Relaxed crystal structures

MgSb6 (P-31m), relaxed in r2SCAN+rVV10:
{"group": "P-31m", "cell": {"a": 7.194, "c": 5.443}, "sites": [["Mg", "1a", 0, 0, 0], ["Sb", "6k", 0.3229, 0, 0.3498]]}

MgSb6 (C2/m), relaxed in r2SCAN+rVV10:
{"group": "C2/m", "cell": {"a": 7.335, "b": 12.459, "c": 5.579, "beta": 95.5}, "sites": [["Mg", "2a", 0, 0, 0], ["Sb", "4i", 0.3105, 0, 0.7178], ["Sb", "8j", 0.1632, 0.1581, 0.3847]]}

MgSb8 (R-3), relaxed in r2SCAN+rVV10:
{"group": "R-3", "cell": {"a": 7.524, "c": 15.74}, "sites": [["Mg", "3a", 0, 0, 0], ["Sb", "6c", 0, 0, 0.3339], ["Sb", "18f", 0.3147, -0.0199, 0.1107]]}

Mg13Sb9 (R-3m), relaxed in r2SCAN+rVV10:
{"group": "R-3m", "cell": {"a": 9.138, "c": 59.94}, "sites": [["Mg", "3a", 0, 0, 0], ["Mg", "9e", 0.5, 0, 0], ["Mg", "6c", 0, 0, 0.2876], ["Mg", "18h", 0.1674, 0.8326, 0.0433], ["Mg", "6c", 0, 0, 0.407], ["Mg", "18h", 0.8341, 0.1659, 0.0775], ["Mg", "18h", 0.4794, 0.5206, 0.1153], ["Sb", "6c", 0, 0, 0.359], ["Sb", "18h", 0.8312, 0.1688, 0.0282], ["Sb", "6c", 0, 0, 0.2345], ["Sb", "18h", 0.1671, 0.8329, 0.0912], ["Sb", "6c", 0, 0, 0.4769]]}

Mg14Sb9 (R-3m), relaxed in r2SCAN+rVV10:
{"group": "R-3m", "cell": {"a": 8.982, "c": 61.235}, "sites": [["Mg", "3a", 0, 0, 0], ["Mg", "9e", 0.5, 0, 0], ["Mg", "6c", 0, 0, 0.294], ["Mg", "18h", 0.1651, 0.8349, 0.044], ["Mg", "6c", 0, 0, 0.4078], ["Mg", "18h", 0.809, 0.191, 0.0765], ["Mg", "18h", 0.4817, 0.5183, 0.1182], ["Mg", "6c", 0, 0, 0.1147], ["Sb", "6c", 0, 0, 0.3605], ["Sb", "18h", 0.8351, 0.1649, 0.0271], ["Sb", "6c", 0, 0, 0.2223], ["Sb", "18h", 0.1636, 0.8364, 0.091], ["Sb", "6c", 0, 0, 0.4775]]}

Mg3Sb2 (P31m), relaxed in PBEsol:
{"group": "P31m", "cell": {"a": 7.833, "c": 14.662}, "sites": [["Mg", "1a", 0, 0, 0.004], ["Mg", "2b", "1/3", "2/3", 0.0574], ["Mg", "3c", 0.3289, 0, 0.2075], ["Mg", "3c", 0.6619, 0, 0.3921], ["Mg", "1a", 0, 0, 0.5287], ["Mg", "2b", "1/3", "2/3", 0.5182], ["Mg", "3c", 0.2838, 0, 0.6955], ["Sb", "3c", 0.681, 0, 0.0998], ["Sb", "1a", 0, 0, 0.3348], ["Sb", "2b", "1/3", "2/3", 0.3221], ["Sb", "3c", 0.6461, 0, 0.6004], ["Sb", "1a", 0, 0, 0.8147]]}

Mg19Sb13 (P2/m), relaxed in r2SCAN+rVV10:
{"group": "P2/m", "cell": {"a": 7.971, "b": 13.724, "c": 19.934, "beta": 97.54}, "sites": [["Mg", "1a", 0, 0, 0], ["Mg", "1e", 0.5, 0.5, 0], ["Mg", "2i", 0, 0.3382, 0], ["Mg", "2j", 0.5, 0.1713, 0], ["Mg", "2m", 0.7197, 0, 0.13], ["Mg", "4o", 0.7011, 0.3349, 0.1371], ["Mg", "2n", 0.212, 0.5, 0.138], ["Mg", "4o", 0.2103, 0.1661, 0.128], ["Mg", "2m", 0.4117, 0, 0.2228], ["Mg", "4o", 0.3967, 0.3343, 0.2305], ["Mg", "2n", 0.9178, 0.5, 0.2421], ["Mg", "4o", 0.9151, 0.1723, 0.2307], ["Mg", "2m", 0.1533, 0, 0.344], ["Mg", "4o", 0.5915, 0.1497, 0.3465], ["Mg", "2n", 0.5965, 0.5, 0.3219], ["Sb", "2m", 0.3665, 0, 0.0786], ["Sb", "4o", 0.3572, 0.336, 0.0812], ["Sb", "2n", 0.8621, 0.5, 0.0915], ["Sb", "4o", 0.8587, 0.1714, 0.0836], ["Sb", "2m", 0.7759, 0, 0.2795], ["Sb", "4o", 0.7481, 0.3271, 0.2883], ["Sb", "2n", 0.2577, 0.5, 0.2852], ["Sb", "4o", 0.2588, 0.165, 0.2737], ["Sb", "2m", 0.4737, 0, 0.4299]]}

Mg20Sb13 (R-3m), relaxed in r2SCAN+rVV10:
{"group": "R-3m", "cell": {"a": 8.996, "c": 83.191}, "sites": [["Mg", "6c", 0, 0, 0.3444], ["Mg", "18h", 0.8335, 0.1665, 0.0116], ["Mg", "6c", 0, 0, 0.0434], ["Mg", "18h", 0.5004, 0.4996, 0.0437], ["Mg", "6c", 0, 0, 0.2594], ["Mg", "18h", 0.172, 0.828, 0.0759], ["Mg", "6c", 0, 0, 0.4313], ["Mg", "18h", 0.7923, 0.2077, 0.1025], ["Mg", "18h", 0.483, 0.517, 0.1317], ["Mg", "6c", 0, 0, 0.0951], ["Sb", "6c", 0, 0, 0.3088], ["Sb", "18h", 0.1676, 0.8324, 0.0236], ["Sb", "6c", 0, 0, 0.3957], ["Sb", "18h", 0.8385, 0.1615, 0.0645], ["Sb", "6c", 0, 0, 0.2016], ["Sb", "18h", 0.1647, 0.8353, 0.1107], ["Sb", "6c", 0, 0, 0.4834]]}

Mg20Sb13 (P-1), relaxed in r2SCAN+rVV10:
{"group": "P-1", "cell": {"a": 7.753, "b": 13.636, "c": 19.298, "alpha": 80.81, "beta": 106.76, "gamma": 88.95}, "sites": [["Mg", "1a", 0, 0, 0], ["Mg", "1e", 0.5, 0.5, 0], ["Mg", "2i", -0.0141, 0.3382, -0.0078], ["Mg", "2i", 0.4889, 0.1682, -0.0111], ["Mg", "2i", 0.7799, -0.0174, 0.1547], ["Mg", "2i", 0.7774, 0.2934, 0.1371], ["Mg", "2i", 0.776, 0.6246, 0.1578], ["Mg", "2i", 0.2791, 0.4579, 0.1493], ["Mg", "2i", 0.2468, 0.1445, 0.132], ["Mg", "2i", 0.2701, 0.802, 0.1482], ["Mg", "2i", 0.4929, -0.0508, 0.2449], ["Mg", "2i", 0.5519, 0.2743, 0.2404], ["Mg", "2i", 0.5137, 0.6031, 0.2628], ["Mg", "2i", 1.0137, 0.4231, 0.2568], ["Mg", "2i", 0.9681, 0.1662, 0.2911], ["Mg", "2i", 1.0058, 0.7661, 0.2706], ["Mg", "2i", 0.2347, -0.0647, 0.3474], ["Mg", "2i", 0.7252, 0.0956, 0.3973], ["Mg", "2i", 0.7071, 0.8231, 0.4253], ["Mg", "2i", 0.7823, 0.4048, 0.3799], ["Mg", "2i", 0.3287, 0.236, 0.3958], ["Sb", "2i", 0.4, -0.0172, 0.0909], ["Sb", "2i", 0.3951, 0.3163, 0.0791], ["Sb", "2i", 0.3987, 0.6392, 0.1013], ["Sb", "2i", 0.9045, 0.4765, 0.0953], ["Sb", "2i", 0.8797, 0.1467, 0.0727], ["Sb", "2i", 0.8942, 0.811, 0.1107], ["Sb", "2i", 0.862, -0.047, 0.3195], ["Sb", "2i", 1.0053, 0.2314, 0.4363], ["Sb", "2i", 0.8958, 0.5791, 0.318], ["Sb", "2i", 0.4054, 0.4115, 0.3117], ["Sb", "2i", 0.347, 0.1175, 0.287], ["Sb", "2i", 0.3929, 0.7674, 0.3125], ["Sb", "2i", 0.4354, -0.0945, 0.4895]]}

Mg20Sb13 (C2/m), relaxed in r2SCAN+rVV10:
{"group": "C2/m", "cell": {"a": 16.184, "b": 9.032, "c": 26.392, "beta": 100.67}, "sites": [["Mg", "4i", 0.0199, 0, 0.142], ["Mg", "4i", 0.0872, 0, 0.6866], ["Mg", "4i", 0.1043, 0, 0.4102], ["Mg", "4i", 0.1587, 0, 0.9643], ["Mg", "4i", 0.2168, 0, 0.1913], ["Mg", "4i", 0.2728, 0, 0.7629], ["Mg", "4i", 0.3448, 0, 0.0359], ["Mg", "4i", 0.3946, 0, 0.3188], ["Mg", "4i", 0.421, 0, 0.6936], ["Mg", "4i", 0.4661, 0, 0.8566], ["Mg", "8j", 0.0227, 0.2421, 0.7558], ["Mg", "8j", 0.0945, 0.2484, 0.039], ["Mg", "8j", 0.1314, 0.2176, 0.5888], ["Mg", "8j", 0.1784, 0.2095, 0.3172], ["Mg", "8j", 0.2003, 0.2409, 0.8675], ["Sb", "4i", 0.0889, 0, 0.5123], ["Sb", "4i", 0.12, 0, 0.7983], ["Sb", "4i", 0.1942, 0, 0.0769], ["Sb", "4i", 0.2436, 0, 0.651], ["Sb", "4i", 0.2758, 0, 0.3868], ["Sb", "4i", 0.3101, 0, 0.9235], ["Sb", "4i", 0.3895, 0, 0.2084], ["Sb", "8j", 0.0114, 0.2491, 0.3565], ["Sb", "8j", 0.0592, 0.2494, 0.9257], ["Sb", "8j", 0.1278, 0.2495, 0.2076]]}

Mg20Sb13 (P-1), relaxed in r2SCAN+rVV10:
{"group": "P-1", "cell": {"a": 9.134, "b": 9.134, "c": 25.808, "alpha": 86.54, "beta": 81.92, "gamma": 60.04}, "sites": [["Mg", "2i", 0.0449, 0.1819, 0.4836], ["Mg", "2i", 0.0594, 0.4961, 0.8592], ["Mg", "2i", 0.0599, 0.6769, 0.24], ["Mg", "2i", 0.0599, 0.9915, 0.8593], ["Mg", "2i", 0.068, 0.18, 0.2455], ["Mg", "2i", 0.1765, 0.9927, 0.5791], ["Mg", "2i", 0.1777, 0.4756, 0.6002], ["Mg", "2i", 0.1796, 0.6659, 0.9634], ["Mg", "2i", 0.1849, 0.1659, 0.9614], ["Mg", "2i", 0.1935, 0.8543, 0.3192], ["Mg", "2i", 0.2107, 0.3351, 0.3208], ["Mg", "2i", 0.2949, 0.6586, 0.6802], ["Mg", "2i", 0.3107, 0.5191, 0.4051], ["Mg", "2i", 0.3154, 0.8354, 0.0379], ["Mg", "2i", 0.3198, 0.3355, 0.038], ["Mg", "2i", 0.3233, 0.1452, 0.6799], ["Mg", "2i", 0.4259, 0.8243, 0.7543], ["Mg", "2i", 0.4392, 0.0063, 0.1421], ["Mg", "2i", 0.4402, 0.3315, 0.755], ["Mg", "2i", 0.4456, 0.5026, 0.1402], ["Sb", "2i", 0.0095, 0.6855, 0.3517], ["Sb", "2i", 0.019, 0.1801, 0.3641], ["Sb", "2i", 0.1326, 0.67, 0.0782], ["Sb", "2i", 0.1365, 0.1705, 0.0757], ["Sb", "2i", 0.1814, 0.4267, 0.4972], ["Sb", "2i", 0.2429, 0.662, 0.7957], ["Sb", "2i", 0.2433, 0.8465, 0.2057], ["Sb", "2i", 0.2564, 0.3369, 0.2061], ["Sb", "2i", 0.264, 0.1584, 0.794], ["Sb", "2i", 0.3627, 0.8302, 0.9235], ["Sb", "2i", 0.3671, 0.3324, 0.9236], ["Sb", "2i", 0.475, 0.8205, 0.6393], ["Sb", "2i", 0.4953, 0.3221, 0.6399]]}

Mg20Sb13 (P-3), relaxed in r2SCAN+rVV10:
{"group": "P-3", "cell": {"a": 16.475, "c": 7.235}, "sites": [["Mg", "1a", 0, 0, 0], ["Mg", "1b", 0, 0, 0.5], ["Mg", "6g", 0.2341, 0.9221, 0.0002], ["Mg", "6g", 0.5419, 0.1548, -0.0033], ["Mg", "2d", "2/3", "1/3", 0.6308], ["Mg", "6g", 0.136, 0.1909, 0.6419], ["Mg", "6g", 0.2046, 0.4885, 0.6337], ["Mg", "6g", 0.3598, 0.1028, 0.6294], ["Mg", "6g", 0.4373, 0.4107, 0.6321], ["Sb", "2d", "2/3", "1/3", 0.226], ["Sb", "6g", 0.1259, 0.1766, 0.2344], ["Sb", "6g", 0.2055, 0.4869, 0.2302], ["Sb", "6g", 0.3651, 0.1043, 0.2211], ["Sb", "6g", 0.4347, 0.4099, 0.2285]]}
